Relaxed structures from a DFT study of a Si vacancy near the interface of SiO2 on Si0.75Ge0.25(001) strained to Si

They can include metastable forms and reference structures, such as a clean host or a free molecule. Learned potentials proposed many of the starting structures, and made any amorphous part.

A periodic cell (Ge20H6O69Si112), relaxed in r2SCAN:
207
Lattice="10.8886 0 0 0 10.8886 0 0.5327 0.1803 30.2467" pbc="T T T"
O 2.87 8.14 0.142
O 8.337 2.691 0.245
H 3.353 1.098 0.496
Si 1.603 7.199 0.624
Si 8.998 9.085 0.611
Si 4.07 9.185 0.602
Si 4.242 4.194 0.659
Si 7.435 7.261 0.711
Si 7.21 1.592 0.753
Si 9.564 3.63 0.823
Si 0.857 0.097 1.381
Si 3.166 0.191 1.66
Si 0.058 8.594 1.825
Si 2.697 5.472 1.928
Si 8.501 5.512 1.949
Si 5.642 2.841 2.013
Si 5.606 8.071 1.985
Si 8.214 10.818 2.076
Si 0.095 2.309 2.154
Si 4.265 1.421 3.344
Si 1.454 3.951 3.287
Si 7.046 4.182 3.339
Si 4.075 6.843 3.32
Si 9.802 6.997 3.315
Si 6.828 9.501 3.417
Si 9.625 1.12 3.561
Si 2.868 2.729 4.718
Ge 0.136 5.428 4.681
Ge 5.523 5.463 4.745
Si 8.315 8.197 4.723
Si 2.731 8.317 4.731
Si 8.309 2.708 4.787
Ge 0.337 10.575 4.765
Ge 5.507 10.886 4.798
Ge 1.506 1.33 6.124
Si 4.197 4.058 6.144
Si 9.656 4.076 6.133
Ge 1.531 6.807 6.128
Ge 6.952 6.839 6.139
Ge 6.929 1.382 6.187
Si 4.138 9.514 6.175
Si 9.667 9.465 6.186
Si 11.014 2.722 7.513
Si 2.889 5.431 7.541
Si 8.302 5.415 7.519
Si 5.554 8.19 7.532
Si 8.328 10.881 7.541
Si 5.547 2.739 7.557
Si 10.993 8.105 7.555
Si 2.847 10.888 7.57
Si 4.19 1.382 8.898
Si 9.652 1.378 8.906
Si 1.52 4.048 8.878
Si 6.952 4.069 8.898
Si 4.215 6.824 8.91
Si 9.643 6.762 8.902
Si 1.479 9.491 8.888
Si 6.939 9.528 8.89
Si 8.298 8.148 10.232
Si 2.883 2.736 10.285
Si 8.307 2.739 10.296
Ge 5.581 5.429 10.295
Ge 11.012 5.378 10.273
Si 2.857 8.189 10.282
Ge 5.541 10.901 10.274
Ge 11.002 10.854 10.29
Si 9.602 9.469 11.647
Ge 1.538 1.359 11.687
Ge 6.9 1.409 11.709
Si 4.222 4.066 11.703
Si 9.664 4.051 11.713
Ge 1.52 6.777 11.675
Ge 6.979 6.822 11.708
Si 4.177 9.558 11.686
Si 10.946 8.097 13.008
Si 5.56 8.228 13.009
Si 8.229 10.815 12.993
Si 11.046 2.706 13.059
Si 2.918 5.429 13.08
Si 8.344 5.425 13.104
Si 2.869 10.896 13.14
Si 5.544 2.778 13.168
Si 9.609 1.28 14.256
Si 1.429 9.421 14.32
Si 1.562 4.051 14.417
Si 4.273 6.882 14.387
Si 6.884 9.522 14.438
Si 6.983 4.132 14.512
Si 9.655 6.797 14.504
Si 4.192 1.415 14.567
Si 10.906 10.747 15.586
Si 8.382 2.647 15.706
Si 2.812 8.157 15.716
Ge 11.099 5.41 15.825
Si 8.28 8.217 15.811
Ge 5.779 5.739 15.857
Ge 5.587 10.915 15.916
Si 3.036 2.971 15.954
O 1.083 0.896 16.281
Si 10.083 3.615 16.988
Si 4.217 4.599 17.097
Si 1.822 6.572 17.136
Si 3.962 9.613 17.109
Si 9.428 9.757 17.099
Si 7.308 1.163 17.16
Si 0.818 2.001 17.438
O 2.326 2.617 17.452
Ge 6.948 7.186 17.515
O 3.035 5.602 17.663
O 8.378 10.905 17.656
H 3.03 10.542 17.808
H 9.652 3.979 18.349
O 5.027 3.979 18.366
O 10.002 8.967 18.419
O 6.819 2.018 18.462
O 1.112 7.213 18.453
Si 5.353 8.578 18.628
O 11.205 1.186 18.744
Si 6.334 3.413 19.123
O 7.557 4.487 19.166
O 9.598 6.422 19.204
Si 10.638 7.677 19.178
Si 8.016 6.04 19.402
O 5.946 9.877 19.466
O 4.785 7.546 19.781
Si 10.926 1.251 20.332
O 5.867 3.119 20.625
O 9.336 1.209 20.697
O 11.036 8.156 20.67
O 0.684 2.63 20.837
O 4.643 0.811 21.023
O 7.755 6.349 20.991
Si 5.647 10.439 20.963
O 0.701 10.799 20.973
O 3.268 3 21.208
Si 4.58 7.695 21.388
Si 4.716 2.368 21.469
O 1.605 4.997 21.567
Si 10.923 9.465 21.613
O 7.041 10.948 21.578
Si 1.786 3.378 21.743
O 3.05 7.303 21.726
Si 8.6 0.302 21.834
O 4.951 9.225 21.792
O 9.344 9.752 21.861
O 5.533 6.703 22.227
Si 7.028 6.134 22.433
Si 2.323 6.092 22.517
O 6.992 4.571 22.876
O 5.186 2.566 23.008
O 0.764 9.182 23.015
O 1.506 2.859 23.244
O 8.762 1.04 23.257
O 3.457 5.26 23.323
O 1.292 6.685 23.602
O 7.721 6.973 23.635
Si 6.193 3.53 23.84
H 1.959 3.257 23.995
Si 0.658 8.058 24.166
O 10.022 7.764 24.537
Si 8.078 1.228 24.703
O 7.188 2.581 24.685
O 5.335 4.411 24.898
Si 3.904 5.152 24.863
Si 8.579 7.249 24.982
O 7.169 10.797 25.026
O 2.745 4.229 25.527
O 4.011 6.62 25.517
O 1.426 8.58 25.465
O 9.272 1.425 25.778
O 8.714 5.863 25.825
O 7.943 8.417 25.92
O 5.427 8.85 25.953
Si 6.86 9.613 26.103
H 2.806 10.616 26.076
O 0.674 2.795 26.29
Si 4.52 7.679 26.637
Si 2.135 9.437 26.633
Si 1.95 3.641 26.803
Si 10.127 2.267 26.857
O 9.3 3.613 27.24
Si 8.9 5.186 27.287
O 3.24 8.426 27.293
O 6.899 10.379 27.535
O 2.941 2.646 27.597
O 5.171 4.104 27.704
O 1.548 4.906 27.722
O 5.349 6.806 27.728
O 1.013 9.919 27.694
O 10.437 1.257 28.092
O 7.497 5.295 28.067
O 10.063 6.011 28.089
O 5.136 1.441 28.206
Si 5.918 5.413 28.333
Si 4.351 2.848 28.352
Si 6.113 0.248 28.729
Si 0.546 5.534 28.824
Si 11.041 10.786 28.752
O 9.83 9.867 29.335
O 5.277 9.973 29.482
O 1.316 6.745 29.579
H 7.569 7.208 29.554
O 7.191 0.973 29.687
O 11.034 4.347 29.845
O 4.038 3.314 29.879
O 5.653 5.385 29.939
O 1.132 0.28 29.989

A periodic cell (Ge20H6O69Si112, charge -1, net moment 1 μB), relaxed in r2SCAN:
207
Lattice="10.8886 0 0 0 10.8886 0 0.5327 0.1803 30.2467" pbc="T T T"
O 2.835 8.043 0.067
O 8.339 2.638 0.272
Si 4.008 9.128 0.455
Si 1.632 7.04 0.606
Si 4.3 4.054 0.668
Si 7.541 7.36 0.711
Si 7.213 1.535 0.786
Si 9.542 3.632 0.819
Si 9.221 9.144 0.778
H 3.305 10.291 1.079
Si 1.655 0.683 1.427
Si 2.767 5.396 1.891
Si 8.38 5.458 1.918
Si 5.622 8.153 1.897
Si 0.102 8.193 1.997
Si 5.584 2.707 2.055
Si 8.275 10.85 2.124
Si 0.187 2.479 2.183
Si 3.921 1.343 3.116
Si 4.156 6.831 3.229
Si 1.379 9.791 3.154
Si 6.923 4.17 3.316
Si 1.446 4.082 3.361
Si 9.652 6.813 3.361
Si 6.781 9.582 3.392
Si 9.564 1.347 3.525
Si 2.82 8.361 4.502
Ge 5.367 0.12 4.66
Si 2.877 2.773 4.675
Si 8.235 2.824 4.746
Ge 5.483 5.485 4.701
Si 8.239 8.218 4.684
Ge 0.092 5.454 4.762
Ge 10.943 10.855 4.825
Ge 1.518 6.95 6.026
Ge 1.482 1.436 6.111
Ge 6.85 1.434 6.099
Si 4.148 4.118 6.125
Ge 6.898 6.864 6.116
Si 4.119 9.569 6.08
Si 9.608 4.098 6.162
Si 9.553 9.509 6.171
Si 8.232 0.05 7.498
Si 5.513 2.796 7.512
Si 10.977 2.76 7.525
Si 2.833 5.532 7.47
Si 8.261 5.469 7.505
Si 5.496 8.242 7.476
Si 10.976 8.199 7.492
Si 2.805 10.917 7.496
Si 4.148 1.426 8.838
Si 1.48 4.135 8.836
Si 9.624 6.835 8.849
Si 9.594 1.407 8.881
Si 6.911 4.115 8.876
Si 4.165 6.883 8.872
Si 1.445 9.558 8.859
Si 6.873 9.581 8.853
Ge 5.487 0.064 10.241
Si 2.849 2.798 10.227
Ge 10.973 5.445 10.242
Si 8.265 8.213 10.183
Si 8.269 2.784 10.269
Ge 5.534 5.482 10.257
Si 2.818 8.247 10.251
Ge 10.959 10.902 10.267
Ge 1.507 1.418 11.643
Ge 1.489 6.83 11.65
Si 9.571 9.51 11.624
Ge 6.864 1.449 11.681
Si 4.19 4.109 11.67
Si 9.632 4.1 11.68
Ge 6.952 6.871 11.662
Si 4.138 9.607 11.663
Si 11.02 2.757 13.027
Si 10.918 8.142 12.991
Si 5.537 8.274 12.975
Si 8.204 10.861 12.971
Si 5.513 2.819 13.141
Si 2.889 5.472 13.052
Si 8.313 5.472 13.07
Si 2.834 10.951 13.109
Si 9.596 1.321 14.236
Si 1.407 9.469 14.3
Si 1.54 4.09 14.394
Si 4.257 6.922 14.357
Si 6.863 9.559 14.415
Si 4.165 1.453 14.546
Si 6.963 4.169 14.483
Si 9.632 6.83 14.482
Si 10.884 10.783 15.577
Si 8.364 2.685 15.686
Si 2.803 8.2 15.693
Ge 11.076 5.439 15.809
Ge 5.758 5.771 15.833
Si 8.26 8.25 15.792
Si 3.012 3.007 15.934
Ge 5.565 10.95 15.894
O 1.06 0.905 16.313
Si 10.069 3.637 16.978
Si 7.289 1.195 17.135
Si 4.199 4.632 17.077
Si 1.809 6.608 17.102
Si 3.963 9.639 17.11
Si 9.406 9.786 17.085
O 2.309 2.655 17.439
Si 0.806 2.026 17.454
Ge 6.938 7.209 17.495
O 3.019 5.639 17.643
O 8.36 10.94 17.642
H 3.032 10.562 17.818
H 9.637 4.004 18.339
O 6.794 2.044 18.442
O 5.005 4.013 18.355
O 1.107 7.261 18.42
O 9.985 9.004 18.416
Si 5.365 8.602 18.628
O 0.345 1.234 18.792
Si 6.316 3.442 19.101
O 7.544 4.51 19.136
O 9.602 6.449 19.172
Si 10.636 7.71 19.156
Si 8.021 6.058 19.375
O 5.985 9.881 19.485
O 4.799 7.565 19.782
Si 10.965 1.255 20.382
O 5.867 3.15 20.612
O 11.057 8.16 20.653
O 9.376 1.204 20.752
O 0.723 2.623 20.919
O 4.695 0.813 21.037
O 7.797 6.334 20.977
Si 5.696 10.437 20.985
O 0.733 10.788 21.008
O 3.305 2.992 21.287
Si 4.625 7.689 21.393
Si 4.767 2.368 21.492
Si 10.957 9.441 21.635
O 7.085 10.943 21.621
O 1.631 4.988 21.69
Si 1.825 3.365 21.831
O 3.105 7.276 21.753
O 4.997 9.218 21.809
Si 8.648 0.281 21.883
O 9.377 9.724 21.882
O 5.586 6.687 22.21
Si 7.08 6.116 22.422
Si 2.414 6.08 22.597
O 7.061 4.555 22.882
O 5.298 2.53 23.016
O 0.792 9.132 23.036
O 8.856 0.982 23.32
O 1.557 2.82 23.323
O 3.566 5.221 23.345
O 7.77 6.966 23.616
O 1.482 6.717 23.745
Si 6.297 3.496 23.857
H 2.004 3.221 24.076
Si 0.721 8.055 24.241
O 10.101 7.625 24.533
O 7.309 2.559 24.7
Si 8.173 1.186 24.769
O 5.428 4.351 24.923
Si 4 5.097 24.891
Si 8.632 7.183 24.973
O 7.233 10.77 25.063
O 2.826 4.182 25.54
O 4.117 6.566 25.534
O 1.356 8.687 25.568
O 8.68 5.78 25.796
O 9.347 1.339 25.879
O 8.047 8.38 25.904
O 5.526 8.796 25.976
H 2.961 10.573 26.04
Si 6.957 9.563 26.125
O 0.739 2.75 26.275
Si 4.608 7.631 26.656
Si 2.241 9.468 26.684
Si 2.019 3.579 26.808
Si 10.226 2.216 26.926
O 9.358 3.558 27.24
Si 8.929 5.125 27.265
O 3.309 8.374 27.264
O 3.009 2.571 27.582
O 7.025 10.3 27.565
O 5.202 4.071 27.699
O 1.6 4.828 27.734
O 5.419 6.765 27.763
O 1.305 10.055 27.857
O 10.119 5.988 27.974
O 5.251 1.395 28.082
O 7.55 5.235 28.09
O 10.633 1.296 28.205
Si 4.431 2.769 28.323
Si 5.968 5.356 28.361
Si 6.165 0.194 28.697
Si 0.552 5.483 28.781
Si 11.359 10.911 28.959
O 5.219 9.945 29.354
O 1.316 6.681 29.54
H 7.732 7.337 29.526
O 10.187 9.947 29.547
O 7.181 0.898 29.723
O 10.95 4.324 29.781
O 4.148 3.13 29.876
O 5.681 5.295 29.953
O 1.454 0.462 30.175

A periodic cell (Ge20H6O69Si112), relaxed in r2SCAN:
207
Lattice="10.8886 0 0 0 10.8886 0 0.5327 0.1803 30.2467" pbc="T T T"
O 1.137 0.317 0.015
O 2.798 8.06 0.062
O 8.338 2.631 0.244
Si 3.98 9.13 0.431
Si 4.286 4.072 0.632
Si 1.614 7.033 0.591
Si 7.546 7.376 0.656
Si 7.214 1.525 0.754
Si 9.539 3.626 0.786
Si 9.245 9.171 0.776
H 3.29 10.256 1.135
Si 1.648 0.646 1.606
Si 5.612 8.144 1.85
Si 2.749 5.395 1.871
Si 8.353 5.455 1.88
Si 5.586 2.73 1.998
Si 0.067 8.149 1.997
Si 8.259 10.852 2.115
Si 0.169 2.486 2.186
Si 3.871 1.431 3.044
Si 4.144 6.827 3.199
Si 1.304 9.712 3.206
Si 1.401 4.112 3.347
Si 6.902 4.177 3.3
Si 6.748 9.572 3.348
Si 9.594 6.8 3.357
Si 9.54 1.343 3.521
Si 2.804 8.324 4.508
Ge 5.279 0.082 4.58
Si 2.803 2.791 4.665
Si 8.205 2.827 4.728
Ge 5.459 5.486 4.683
Si 8.189 8.215 4.672
Ge 10.924 5.454 4.758
Ge 10.893 10.851 4.844
Ge 6.776 1.431 6.035
Ge 1.472 6.933 6.021
Ge 1.447 1.426 6.113
Si 4.124 4.113 6.102
Ge 6.866 6.857 6.111
Si 4.077 9.559 6.071
Si 9.57 4.088 6.162
Si 9.501 9.493 6.166
Si 5.477 2.787 7.491
Si 10.94 2.754 7.522
Si 2.795 5.514 7.455
Si 8.228 5.464 7.503
Si 5.466 8.237 7.467
Si 10.937 8.193 7.485
Si 2.775 10.91 7.494
Si 8.164 10.93 7.463
Si 4.12 1.419 8.832
Si 1.447 4.124 8.833
Si 9.594 6.826 8.847
Si 6.837 9.573 8.85
Si 9.542 1.397 8.856
Si 6.876 4.106 8.864
Si 4.131 6.872 8.856
Si 1.408 9.551 8.851
Si 2.82 2.791 10.223
Ge 10.946 5.44 10.24
Ge 5.503 5.476 10.246
Si 2.786 8.236 10.24
Si 8.237 8.208 10.179
Ge 5.458 10.948 10.24
Ge 10.916 10.897 10.25
Si 8.235 2.777 10.259
Ge 1.472 1.411 11.632
Ge 1.463 6.824 11.648
Si 9.543 9.504 11.622
Ge 6.838 1.443 11.679
Si 4.162 4.103 11.665
Si 9.603 4.092 11.672
Ge 6.923 6.864 11.654
Si 4.109 9.597 11.655
Si 10.994 2.754 13.022
Si 10.897 8.138 12.991
Si 5.513 8.269 12.971
Si 8.18 10.858 12.969
Si 5.489 2.817 13.139
Si 2.866 5.47 13.05
Si 8.287 5.466 13.064
Si 2.804 10.944 13.1
Si 9.574 1.317 14.234
Si 1.388 9.464 14.304
Si 1.517 4.086 14.39
Si 4.237 6.918 14.358
Si 6.841 9.555 14.413
Si 4.14 1.446 14.54
Si 6.94 4.167 14.483
Si 9.61 6.824 14.478
Si 10.865 10.781 15.579
Si 8.346 2.685 15.684
Si 2.793 8.202 15.697
Ge 11.057 5.436 15.809
Ge 5.742 5.774 15.837
Si 8.244 8.249 15.787
Si 2.994 3.005 15.931
Ge 5.543 10.947 15.893
O 1.04 0.904 16.312
Si 10.053 3.632 16.979
Si 7.27 1.196 17.134
Si 4.184 4.628 17.079
Si 1.795 6.608 17.1
Si 3.952 9.637 17.126
Si 9.389 9.784 17.087
O 2.293 2.654 17.433
Si 0.791 2.021 17.461
Ge 6.929 7.213 17.497
O 3.001 5.634 17.637
O 8.34 10.938 17.634
H 3.013 10.563 17.818
H 9.619 4.005 18.336
O 6.778 2.046 18.439
O 4.99 4.01 18.356
O 1.099 7.271 18.414
O 9.971 9.006 18.415
Si 5.372 8.614 18.648
O 0.339 1.231 18.803
Si 6.306 3.446 19.101
O 7.535 4.514 19.117
O 9.6 6.451 19.164
Si 10.63 7.717 19.158
Si 8.021 6.056 19.37
O 5.999 9.892 19.5
O 4.826 7.57 19.804
Si 10.983 1.258 20.399
O 5.875 3.165 20.618
O 11.057 8.166 20.653
O 9.398 1.217 20.788
O 0.758 2.627 20.915
O 7.805 6.326 20.973
Si 5.72 10.447 21.006
O 0.747 10.787 21.024
O 4.717 0.822 21.054
O 3.33 3.004 21.333
Si 4.655 7.696 21.417
Si 4.793 2.375 21.514
Si 10.968 9.439 21.647
O 7.107 10.959 21.646
O 1.641 4.998 21.725
Si 1.839 3.371 21.85
O 3.135 7.278 21.772
O 5.025 9.226 21.829
Si 8.672 0.289 21.914
O 9.391 9.727 21.902
O 5.62 6.699 22.24
Si 7.112 6.116 22.429
Si 2.446 6.085 22.621
O 7.099 4.557 22.898
O 5.354 2.521 23.03
O 0.797 9.118 23.051
O 1.546 2.816 23.334
O 3.603 5.209 23.343
O 8.9 0.974 23.36
O 7.831 6.965 23.61
O 1.552 6.737 23.796
Si 6.346 3.491 23.873
H 2.004 3.205 24.087
Si 0.758 8.063 24.275
O 10.154 7.59 24.595
O 7.363 2.565 24.731
Si 8.22 1.187 24.807
O 5.465 4.341 24.936
Si 4.037 5.084 24.885
Si 8.666 7.166 24.984
O 7.27 10.776 25.094
O 2.861 4.176 25.54
O 4.143 6.552 25.532
O 1.367 8.742 25.601
O 8.677 5.757 25.806
O 8.074 8.366 25.913
O 5.552 8.789 25.931
O 9.376 1.314 25.952
H 3.03 10.588 26.033
Si 6.981 9.546 26.117
O 0.758 2.756 26.255
Si 4.643 7.63 26.627
Si 2.306 9.495 26.691
Si 2.035 3.583 26.793
Si 10.28 2.212 26.962
O 9.399 3.546 27.283
Si 8.937 5.104 27.27
O 3.356 8.377 27.256
O 3.006 2.566 27.585
O 7.008 10.252 27.582
O 5.187 4.089 27.693
O 1.608 4.83 27.723
O 5.47 6.782 27.741
O 1.454 10.111 27.925
O 10.113 5.988 27.981
O 5.277 1.416 28.053
O 7.56 5.194 28.107
O 10.781 1.35 28.266
Si 4.434 2.775 28.303
Si 5.977 5.363 28.341
Si 6.154 0.196 28.673
Si 0.556 5.482 28.761
Si 0.639 10.976 29.026
O 5.155 10.003 29.353
O 1.305 6.689 29.524
H 7.739 7.35 29.472
O 10.343 10.035 29.624
O 7.181 0.876 29.709
O 10.976 4.326 29.782
O 4.149 3.118 29.866
O 5.658 5.322 29.934

A periodic cell (Ge20H6O69Si112, charge -2), relaxed in r2SCAN:
207
Lattice="10.8886 0 0 0 10.8886 0 0.5327 0.1803 30.2467" pbc="T T T"
O 2.842 8.057 0.069
O 8.33 2.656 0.268
Si 4.016 9.142 0.465
Si 1.636 7.059 0.619
Si 4.301 4.058 0.679
Si 7.541 7.386 0.732
Si 7.212 1.549 0.796
Si 9.525 3.654 0.834
Si 9.228 9.159 0.796
H 3.312 10.334 1.034
Si 1.691 0.737 1.363
Si 2.771 5.405 1.896
Si 8.38 5.477 1.927
Si 5.62 8.168 1.921
Si 0.125 8.228 2.015
Si 5.574 2.696 2.07
Si 8.278 10.863 2.135
Si 0.164 2.494 2.18
Si 3.919 1.297 3.123
Si 1.441 9.839 3.144
Si 4.165 6.827 3.244
Si 6.933 4.161 3.319
Si 1.454 4.076 3.355
Si 9.674 6.822 3.363
Si 6.8 9.589 3.413
Si 9.57 1.352 3.536
Si 2.827 8.358 4.511
Ge 5.397 0.122 4.694
Si 2.89 2.761 4.656
Ge 5.494 5.473 4.708
Si 8.26 8.218 4.691
Si 8.245 2.818 4.759
Ge 0.107 5.447 4.762
Ge 10.964 10.851 4.816
Ge 1.528 6.943 6.033
Ge 1.492 1.439 6.11
Ge 6.873 1.436 6.132
Si 4.147 4.108 6.124
Ge 6.907 6.867 6.119
Si 4.131 9.565 6.091
Si 9.617 4.098 6.167
Si 9.571 9.514 6.178
Si 8.251 0.047 7.512
Si 5.51 2.794 7.523
Si 10.984 2.759 7.531
Si 2.841 5.526 7.477
Si 8.269 5.47 7.508
Si 5.502 8.239 7.49
Si 10.987 8.197 7.499
Si 2.812 10.915 7.497
Si 4.151 1.421 8.846
Si 1.489 4.13 8.842
Si 9.61 1.405 8.889
Si 6.922 4.109 8.876
Si 9.634 6.833 8.853
Si 4.174 6.875 8.88
Si 1.46 9.551 8.864
Si 6.886 9.578 8.859
Si 2.857 2.789 10.232
Ge 10.977 5.436 10.243
Si 8.273 8.208 10.183
Ge 5.492 10.947 10.246
Si 8.28 2.778 10.265
Ge 5.54 5.467 10.259
Si 2.826 8.24 10.256
Ge 10.969 10.89 10.271
Ge 1.51 1.413 11.647
Si 9.575 9.502 11.628
Ge 6.872 1.449 11.685
Si 4.195 4.097 11.675
Si 9.635 4.092 11.684
Ge 1.494 6.824 11.654
Ge 6.956 6.866 11.661
Si 4.14 9.603 11.667
Si 11.016 2.751 13.028
Si 10.92 8.138 12.99
Si 5.537 8.267 12.971
Si 8.207 10.851 12.969
Si 5.51 2.812 13.145
Si 2.894 5.458 13.053
Si 8.316 5.464 13.069
Si 2.84 10.945 13.109
Si 9.597 1.312 14.235
Si 1.41 9.463 14.298
Si 1.544 4.077 14.394
Si 4.258 6.915 14.354
Si 6.864 9.549 14.411
Si 4.165 1.45 14.547
Si 6.965 4.16 14.479
Si 9.634 6.826 14.479
Si 10.883 10.772 15.572
Si 8.365 2.676 15.681
Si 2.802 8.192 15.688
Ge 11.076 5.43 15.803
Ge 5.758 5.762 15.828
Si 8.26 8.243 15.787
Si 3.013 2.999 15.934
Ge 5.564 10.943 15.889
O 1.058 0.892 16.317
Si 10.068 3.63 16.974
Si 7.288 1.188 17.129
Si 4.198 4.628 17.072
Si 1.807 6.6 17.097
Si 3.961 9.632 17.103
Si 9.404 9.779 17.079
Si 0.805 2.023 17.446
O 2.308 2.649 17.444
Ge 6.935 7.202 17.49
O 3.018 5.633 17.645
O 8.358 10.932 17.645
H 3.034 10.551 17.824
H 9.639 3.994 18.337
O 6.793 2.038 18.441
O 5.002 4.011 18.358
O 1.105 7.253 18.42
O 9.981 9 18.417
Si 5.362 8.593 18.617
O 0.345 1.235 18.791
Si 6.314 3.436 19.095
O 7.543 4.503 19.144
Si 10.632 7.704 19.149
O 9.598 6.442 19.178
Si 8.014 6.056 19.369
O 5.978 9.872 19.483
O 4.793 7.561 19.779
Si 10.958 1.252 20.374
O 5.864 3.141 20.608
O 9.368 1.198 20.742
O 11.051 8.156 20.65
O 0.71 2.617 20.928
O 4.688 0.807 21.038
O 7.79 6.334 20.976
Si 5.688 10.43 20.979
O 0.726 10.787 21.004
O 3.297 2.985 21.279
Si 4.618 7.687 21.386
Si 4.761 2.364 21.485
Si 10.952 9.439 21.627
O 7.078 10.935 21.616
O 1.628 4.984 21.681
O 3.096 7.276 21.75
Si 1.82 3.361 21.828
O 4.988 9.215 21.809
Si 8.64 0.279 21.874
O 9.374 9.724 21.884
O 5.576 6.685 22.208
Si 7.072 6.116 22.417
Si 2.405 6.079 22.589
O 7.05 4.555 22.878
O 5.283 2.532 23.011
O 0.794 9.134 23.027
O 8.842 0.992 23.305
O 1.559 2.826 23.325
O 3.556 5.225 23.343
O 7.759 6.965 23.614
O 1.46 6.71 23.73
Si 6.282 3.498 23.852
H 2.003 3.234 24.076
Si 0.714 8.055 24.229
O 10.088 7.643 24.516
O 7.292 2.559 24.693
Si 8.165 1.192 24.758
O 5.415 4.355 24.917
Si 3.991 5.109 24.891
Si 8.625 7.189 24.968
O 7.232 10.771 25.054
O 2.813 4.205 25.543
O 4.119 6.581 25.523
O 1.359 8.675 25.554
O 8.688 5.789 25.791
O 9.346 1.358 25.854
O 8.04 8.385 25.899
O 5.522 8.807 25.987
H 2.948 10.569 26.035
Si 6.955 9.572 26.128
O 0.738 2.762 26.279
Si 4.603 7.637 26.661
Si 2.228 9.464 26.679
Si 2.019 3.589 26.817
Si 10.218 2.227 26.917
O 9.351 3.569 27.228
Si 8.936 5.139 27.265
O 3.299 8.375 27.262
O 3.022 2.579 27.568
O 7.035 10.319 27.559
O 5.221 4.068 27.695
O 1.605 4.83 27.751
O 5.41 6.761 27.761
O 1.269 10.047 27.831
O 10.132 5.998 27.964
O 5.248 1.391 28.09
O 7.555 5.257 28.083
O 10.605 1.291 28.181
Si 4.439 2.773 28.325
Si 5.973 5.358 28.366
Si 6.174 0.196 28.707
Si 0.555 5.494 28.796
Si 11.338 10.913 28.945
O 5.248 9.927 29.351
O 1.322 6.693 29.545
H 7.738 7.358 29.544
O 10.176 9.951 29.549
O 7.19 0.909 29.723
O 10.936 4.338 29.787
O 4.147 3.149 29.868
O 5.691 5.292 29.955
O 1.449 0.49 30.124
